Orthorhombic Fr4Br3I from first principles

The starting structure is a guess, made by putting other elements into another crystal's structure, with its cell estimated from like compounds, by learned potentials and a fit to DFT's volumes.

How was it computed?
Our DFT code relaxed the cell in r2SCAN, with our DFT code's soft PAW datasets, plane waves to 500 eV, Gaussian smearing of 0.02 eV. A copy was also relaxed with the hybrid HSE06 (VASP) and PBEsol (our DFT code).

Computing times, on virtual CPUs of a shared Intel Xeon server
Method | k-points | One run
r2SCAN (our DFT code) | 3×3×5 | 80 s on 1 CPU
PBEsol (our DFT code) | 3×3×5 | 71 s on 1 CPU
r2SCAN+SOC (our DFT code) | 3×3×5 | 72 s on 4 CPUs
LC-ωPBE (our DFT code) | 2×2×3 | 1.9 min on 2 CPUs
HSE06 (VASP) | 2×2×3 | not given
One run is the wall time to compute the 8-atom cell from scratch, at fixed geometry with those k-points, plus any analysis of its bands, orbitals and charges, which differs between methods. Semilocal runs correct the energies, forces and stresses of LC-ωPBE (our DFT code) and HSE06 (VASP) for a coarse k-mesh, and a single run's time leaves them out.

Spin-orbit coupling is left out of the properties listed below, though the crystal holds I. The formation energy's elemental references include the Br2 molecule and the I2 molecule. The HSE06 k-mesh is coarse, which can put its gap about 0.05 eV off.

Where are the atoms?
{"space_group": "Cmmm (No. 65)", "abc_angstrom": [10.742, 15.187, 5.367], "angles": [90, 90, 90], "sites": [["Br", "2d", 0, 0, 0.5], ["Br", "4e", 0.25, 0.25, 0], ["I", "2c", 0, 0.5, 0.5], ["Fr", "4g", 0.2382, 0, 0], ["Fr", "4j", 0, 0.2443, 0.5]]}

What is known of its stability?
At 0 K, r2SCAN finds a vibration that is very soft or unstable, though PBEsol in the program VASP finds no imaginary vibration at the zone centre.

What does the calculation predict?
Band gap (eV): r2SCAN gives 4.13, HSE06 gives 4.60, PBEsol gives 3.58
Formation energy (eV/atom): r2SCAN gives −1.981, HSE06 gives −1.828, PBEsol gives −1.757
Volume per atom (Å³): r2SCAN gives 54.72, HSE06 gives 55.12, PBEsol gives 51.73
Bulk modulus (GPa): PBEsol gives 12

In r2SCAN the gap is direct; the valence edge is mainly I p; the conduction edge is mainly Fr s. LC-ωPBE typically makes a semiconductor's gap 4.5 eV too wide. The hybrid LC-ωPBE in our DFT code disagrees on the band gap, giving 9.47 eV.